Relaxed structures: P6322 Ni3N(11-21) on P-1 In4Sn3O12(001)

1 cell of Ni3N(11-21) on 1 of In4Sn3O12(001), with [2-1-1-3] along [100]; the film is strained by +1.9% and −1.5% in the plane and −0.1% along its normal. The learned potential PET-MAD placed the film on the substrate, for up to three pairs of terminations. DFT then relaxed up to 6 Å on each side of the interface, with the rest of the substrate held and the rest of the film rigid, and the same atoms of each slab alone.

The interface (16 In, 12 N, 36 Ni, 48 O and 12 Sn atoms), relaxed in r2SCAN+rVV10:
124
Lattice="6.1776 0 0 -1.011 6.1835 0 0 0 50.4" pbc="T T F"
O 4.447 5.146 7.378
O 1.806 0.513 7.634
In 2.718 5.996 7.766
O 3.906 2.102 8.179
Sn 1.922 2.302 8.554
O 1.469 4.237 8.705
In -0.515 5.463 8.996
O 0.368 1.51 9.575
O 3.297 6.157 9.848
Sn 4.653 1.959 10.093
O 4.99 3.924 10.447
O 2.67 2.463 10.554
In 2.342 4.613 10.849
O 0.511 5.729 11.064
In 1.315 1.469 11.916
O 5.338 1.75 12.026
Sn -0.62 4.428 12.388
O 3.561 5.096 12.508
O 1.222 3.585 12.554
O 2.863 1.538 13.506
O 0.525 0.026 13.551
Sn 4.695 0.689 13.653
O 4.925 3.447 14.099
In 2.752 3.617 14.163
O 2.529 5.559 14.933
In 1.679 0.572 15.245
O 1.407 2.712 15.51
O 5.306 1.214 15.579
Sn -0.502 3.192 16.02
O -0.277 5.202 16.398
O 3.74 3.563 16.645
In 3.545 5.768 16.833
O 2.712 0.825 17.153
O 0.315 2.927 17.905
Sn 2.403 2.673 17.959
In 0.419 5.586 18.441
O 5.528 0.025 18.622
O 2.308 4.69 18.618
O 1.651 1.329 19.515
O 3.86 2.848 19.519
In 5.749 1.951 19.697
O -0.325 4.611 20.232
Sn 3.765 4.865 20.179
O 4.466 0.529 20.985
In 2.623 1.77 21.304
O 2.428 3.975 21.493
O 0.267 2.336 21.739
Sn 0.493 4.346 22.118
O 1.873 0.14 22.558
O 4.761 4.826 22.627
In 5.5 0.782 22.892
O 3.639 1.979 23.204
In 3.416 3.92 23.975
O 1.243 4.09 24.038
Sn 2.484 0.665 24.484
O 0.477 1.328 24.586
O 3.305 6 24.632
O 2.598 2.45 25.624
O 4.936 3.971 25.606
Sn 0.593 3.107 25.725
O 0.846 5.835 26.148
In 4.844 6.053 26.247
O 5.629 1.806 27.025
In 3.769 2.996 27.276
O 3.487 5.157 27.647
O 1.206 3.628 27.677
Sn 1.553 5.598 28.075
O 2.692 1.465 28.392
O -0.356 5.937 28.604
In 0.516 2.031 28.95
O 4.68 3.229 29.211
Sn 4.431 5.139 29.878
O 2.365 5.526 30.008
In 3.537 1.675 30.31
O 5.538 1 30.407
O 1.602 2.443 30.948
Ni 0.512 3.541 32.061
Ni 2.217 5.486 32.082
N 0.372 5.341 32.249
Ni 5.139 1.563 32.291
Ni 1.315 0.965 32.412
Ni 2.914 3.033 32.443
Ni 4.75 4.999 32.387
N 4.555 0.019 33.172
Ni 3.296 1.081 34.033
Ni 5.011 3.127 34.103
Ni 0.564 5.203 34.071
N 3.171 2.955 34.24
Ni 5.823 0.633 34.432
Ni 1.318 2.673 34.366
Ni 3.074 4.822 34.406
N 0.134 3.79 35.252
Ni 1.648 0.731 36.038
Ni 3.342 2.802 36.082
Ni 5.045 4.855 36.082
N 5.983 0.539 36.261
Ni 4.136 0.315 36.392
Ni -0.307 2.402 36.431
Ni 1.429 4.481 36.393
N 2.909 1.402 37.249
Ni 3.412 4.521 38.046
Ni -0.034 0.433 38.093
Ni 1.655 2.469 38.089
N 1.571 4.338 38.242
Ni 2.465 0.02 38.431
Ni 4.211 2.089 38.395
Ni -0.269 4.106 38.383
N 4.682 5.208 39.229
Ni 0.024 2.151 40.033
Ni 4.417 0.079 40.066
Ni 1.718 4.206 40.067
N 4.359 1.947 40.245
Ni 2.516 1.704 40.41
Ni 4.273 3.817 40.401
Ni -0.2 5.857 40.396
N 1.305 2.799 41.346
Ni 4.476 1.869 42.102
Ni 0.027 3.881 42.08
Ni 1.751 5.878 42.146
Ni 2.689 3.561 42.215
Ni 0.775 1.326 42.279
N -0.102 5.69 42.293
Ni 4.243 5.548 42.404
N 4.056 0.462 43.048

The strained slab of P6322 Ni3N(11-21) alone (12 N and 36 Ni atoms), relaxed in r2SCAN+rVV10:
48
Lattice="6.1776 0 0 -1.011 6.1835 0 0 0 24" pbc="T T F"
N 0.377 5.294 6.537
Ni 0.527 3.485 6.604
Ni 2.18 5.429 6.57
Ni 5.053 1.591 6.659
Ni 4.763 5.123 6.789
Ni 1.268 0.941 6.874
Ni 2.991 3.051 6.854
N 4.535 0.07 7.487
Ni 3.26 1.073 8.431
Ni 5.019 3.163 8.472
Ni 0.574 5.217 8.49
N 3.172 2.956 8.624
Ni 1.323 2.667 8.747
Ni 5.816 0.66 8.805
Ni 3.092 4.82 8.8
N 0.137 3.814 9.636
Ni 1.641 0.734 10.431
Ni 3.343 2.805 10.468
Ni 5.043 4.866 10.473
N 5.969 0.548 10.633
Ni 4.127 0.316 10.769
Ni -0.302 2.411 10.8
Ni 1.441 4.487 10.776
N 2.906 1.409 11.631
Ni 3.409 4.528 12.428
Ni -0.036 0.44 12.474
Ni 1.652 2.477 12.471
N 1.568 4.346 12.623
Ni 2.462 0.028 12.812
Ni 4.209 2.096 12.777
Ni -0.272 4.114 12.764
N 4.68 5.216 13.61
Ni 4.414 0.086 14.448
Ni 0.021 2.158 14.414
Ni 1.716 4.213 14.448
N 4.357 1.954 14.626
Ni 2.514 1.712 14.791
Ni 4.27 3.824 14.782
Ni -0.202 5.864 14.778
N 1.302 2.806 15.727
Ni 4.473 1.876 16.483
Ni 0.024 3.888 16.461
Ni 1.749 5.885 16.528
Ni 2.686 3.568 16.597
Ni 0.772 1.334 16.661
N -0.105 5.697 16.675
Ni 4.24 5.556 16.785
N 4.053 0.47 17.429

The interface (16 In, 12 N, 36 Ni, 48 O and 12 Sn atoms), relaxed in r2SCAN+rVV10:
124
Lattice="6.1776 0 0 -1.011 6.1835 0 0 0 50.4" pbc="T T F"
O 0.221 0.258 7.341
O 2.888 1.635 7.472
Sn 4.743 1.059 7.876
O 5.003 3.173 8.072
In 2.939 3.551 8.38
O 2.593 5.561 8.682
In 1.584 0.534 8.916
O 1.408 2.676 9.473
O 5.301 1.22 9.843
Sn -0.455 3.22 10.004
O -0.201 5.202 10.242
O 3.719 3.621 10.563
In 3.414 5.779 10.822
O 2.637 0.814 11.011
Sn 2.393 2.646 11.882
O 0.324 3.021 11.894
In 0.395 5.579 12.323
O 5.528 0.025 12.54
O 2.308 4.69 12.536
O 1.651 1.329 13.433
O 3.86 2.848 13.437
In 5.749 1.951 13.614
O -0.325 4.611 14.149
Sn 3.765 4.865 14.096
O 4.466 0.529 14.902
In 2.623 1.77 15.222
O 2.428 3.975 15.41
O 0.267 2.336 15.657
Sn 0.493 4.346 16.035
O 1.873 0.14 16.475
O 4.761 4.826 16.545
In 5.5 0.782 16.81
O 3.639 1.979 17.122
In 3.416 3.92 17.892
O 1.243 4.09 17.956
Sn 2.484 0.665 18.401
O 0.477 1.328 18.503
O 3.305 6 18.549
O 2.607 2.441 19.547
O 4.946 3.953 19.501
Sn 0.6 3.104 19.649
O 0.83 5.862 20.095
In 4.834 6.032 20.159
O 5.623 1.79 20.929
In 3.762 2.986 21.241
O 3.49 5.126 21.506
O 1.211 3.628 21.575
Sn 1.58 5.607 22.015
O 2.817 1.433 22.394
O -0.355 5.978 22.64
In 0.461 1.999 22.829
O 4.795 3.239 23.148
O 2.398 5.342 23.901
Sn 4.486 5.087 23.954
In 3.513 1.818 24.437
O 5.402 0.921 24.614
O 1.433 2.44 24.618
O 3.723 3.744 25.49
O -0.247 5.258 25.527
In 1.648 4.367 25.686
O 2.783 0.829 26.219
Sn 0.695 1.101 26.166
O 0.357 2.934 26.985
In 4.713 4.169 27.248
O 5.515 0.217 27.496
O 2.324 4.732 27.719
Sn 3.572 0.554 28.138
O 3.882 2.596 28.543
O 1.677 1.056 28.553
In 1.433 3.183 28.898
O -0.446 4.462 29.152
In 0.216 0.224 29.752
O 4.289 0.02 29.99
O 0.016 2.195 30.345
Sn 4.478 3.327 30.38
O 2.405 3.349 30.776
Ni 3.956 0.043 31.91
Ni 1.277 4.127 32.175
N 5.8 0.171 32.321
Ni 5.831 2.085 32.252
Ni 3.051 2.49 32.442
Ni 1.454 0.346 32.475
Ni 5.009 4.543 32.532
N 1.806 5.533 33.198
Ni 5.695 0.38 34.128
Ni 1.272 2.407 34.14
Ni 3.046 4.452 34.093
N 3.143 2.556 34.239
Ni 3.235 0.7 34.415
Ni 4.969 2.839 34.42
Ni 0.508 4.83 34.435
N 0.013 1.741 35.319
Ni 1.288 0.664 36.116
Ni 2.979 2.725 36.103
Ni 4.68 4.797 36.072
N 0.344 4.988 36.266
Ni 4.885 1.036 36.429
Ni 2.189 5.21 36.422
Ni 0.462 3.127 36.477
N 3.417 4.117 37.278
Ni 2.913 0.998 38.075
Ni 4.671 3.049 38.119
Ni 0.182 5.085 38.122
N 4.755 1.181 38.271
Ni 0.417 1.412 38.412
Ni 2.114 3.43 38.425
Ni 3.861 5.498 38.46
N 1.643 0.31 39.258
Ni 4.607 1.313 40.096
Ni 0.124 3.368 40.062
Ni 1.909 5.44 40.096
N 1.966 3.572 40.274
Ni 2.053 1.702 40.43
Ni 3.809 3.814 40.439
Ni -0.663 5.845 40.425
N 5.021 2.72 41.375
Ni 0.121 1.638 42.109
Ni 1.85 3.65 42.131
Ni 3.636 1.958 42.244
Ni 3.563 5.825 42.175
Ni -0.627 4.192 42.309
N -0.761 6.013 42.322
Ni 1.072 6.154 42.433
N 2.27 5.056 43.077

The interface (16 In, 12 N, 36 Ni, 48 O and 12 Sn atoms), relaxed in r2SCAN+rVV10:
124
Lattice="6.1776 0 0 -1.011 6.1835 0 0 0 50.4" pbc="T T F"
O 4.108 0.141 6.992
Sn 4.193 1.909 7.738
O 2.309 2.599 7.766
O 4.797 3.777 7.887
In 2.399 4.721 8.169
O 0.556 5.727 8.547
In 1.3 1.475 9.332
O 5.33 1.602 9.373
Sn -0.599 4.452 9.729
O 3.56 5.099 9.898
O 1.194 3.542 9.992
O 2.895 1.539 10.85
O 0.524 0.039 10.958
Sn 4.699 0.647 11.085
O 4.914 3.483 11.483
In 2.749 3.615 11.539
O 2.516 5.556 12.333
In 1.679 0.572 12.637
O 1.407 2.712 12.903
O 5.306 1.214 12.972
Sn -0.502 3.192 13.412
O -0.277 5.202 13.79
O 3.74 3.563 14.037
In 3.545 5.768 14.226
O 2.712 0.825 14.545
O 0.315 2.927 15.298
Sn 2.403 2.673 15.351
In 0.419 5.586 15.833
O 5.528 0.025 16.015
O 2.308 4.69 16.011
O 1.651 1.329 16.907
O 3.86 2.848 16.912
In 5.749 1.951 17.089
O -0.325 4.611 17.624
Sn 3.765 4.865 17.571
O 4.466 0.529 18.377
In 2.623 1.77 18.696
O 2.428 3.975 18.885
O 0.267 2.336 19.132
Sn 0.493 4.346 19.51
O 1.873 0.14 19.95
O 4.761 4.826 20.019
In 5.5 0.782 20.285
O 3.639 1.979 20.597
In 3.416 3.92 21.367
O 1.243 4.09 21.43
Sn 2.484 0.665 21.876
O 0.477 1.328 21.978
O 3.305 6 22.024
O 2.607 2.441 23.022
O 4.946 3.953 22.976
Sn 0.6 3.104 23.124
O 0.83 5.862 23.57
In 4.834 6.032 23.633
O 5.623 1.79 24.404
In 3.762 2.986 24.715
O 1.211 3.628 25.05
O 3.49 5.126 24.981
Sn 1.574 5.617 25.472
O 2.832 1.423 25.888
O -0.365 5.997 26.1
In 0.46 2.015 26.29
O 4.758 3.207 26.662
O 2.405 5.279 27.321
Sn 4.451 5.083 27.351
In 3.485 1.785 27.99
O 5.381 0.899 28.138
O 1.429 2.463 28.067
O -0.339 5.13 28.886
O 3.607 3.723 29.11
In 1.643 4.488 29.162
Sn 0.756 1.099 29.545
O 2.695 0.537 29.636
O 0.564 2.963 30.464
In 4.894 4.184 30.658
O 6.087 0.156 31.159
Ni 0.581 3.066 32.456
Ni 4.974 0.867 32.564
Ni 2.365 5.001 32.563
N 2.403 3.192 32.678
Ni -0.188 5.65 32.785
Ni 2.573 1.371 32.909
Ni 4.203 3.333 32.874
N 5.52 2.275 33.615
Ni 0.625 1.269 34.492
Ni 2.259 3.28 34.521
Ni 4.047 5.373 34.468
N -0.269 5.544 34.589
Ni 1.557 5.806 34.735
Ni 4.245 1.623 34.816
Ni -0.201 3.687 34.799
N 2.76 4.707 35.64
Ni 2.252 1.575 36.458
Ni 4.02 3.636 36.47
Ni -0.454 5.694 36.459
N 4.094 1.771 36.65
Ni -0.243 1.998 36.8
Ni 1.455 4.03 36.791
Ni 3.19 6.091 36.816
N 0.984 0.901 37.644
Ni -0.53 3.966 38.441
Ni 3.927 1.869 38.487
Ni 1.227 6.017 38.484
N 1.311 4.148 38.636
Ni 5.859 0.214 38.79
Ni 1.429 2.282 38.826
Ni 3.152 4.38 38.778
N 4.378 3.278 39.624
Ni 3.869 0.151 40.428
Ni 5.654 2.224 40.461
Ni 1.164 4.28 40.462
N 5.711 0.356 40.64
Ni 1.377 0.598 40.805
Ni 3.082 2.629 40.791
Ni 4.787 4.669 40.796
N 1.577 5.687 41.741
Ni 5.595 0.434 42.497
Ni 1.131 2.608 42.541
Ni 2.855 4.605 42.475
Ni 0.193 4.925 42.61
Ni 3.118 0.976 42.674
N 2.984 2.796 42.688
Ni 4.817 2.938 42.799
N -0.162 1.84 43.443
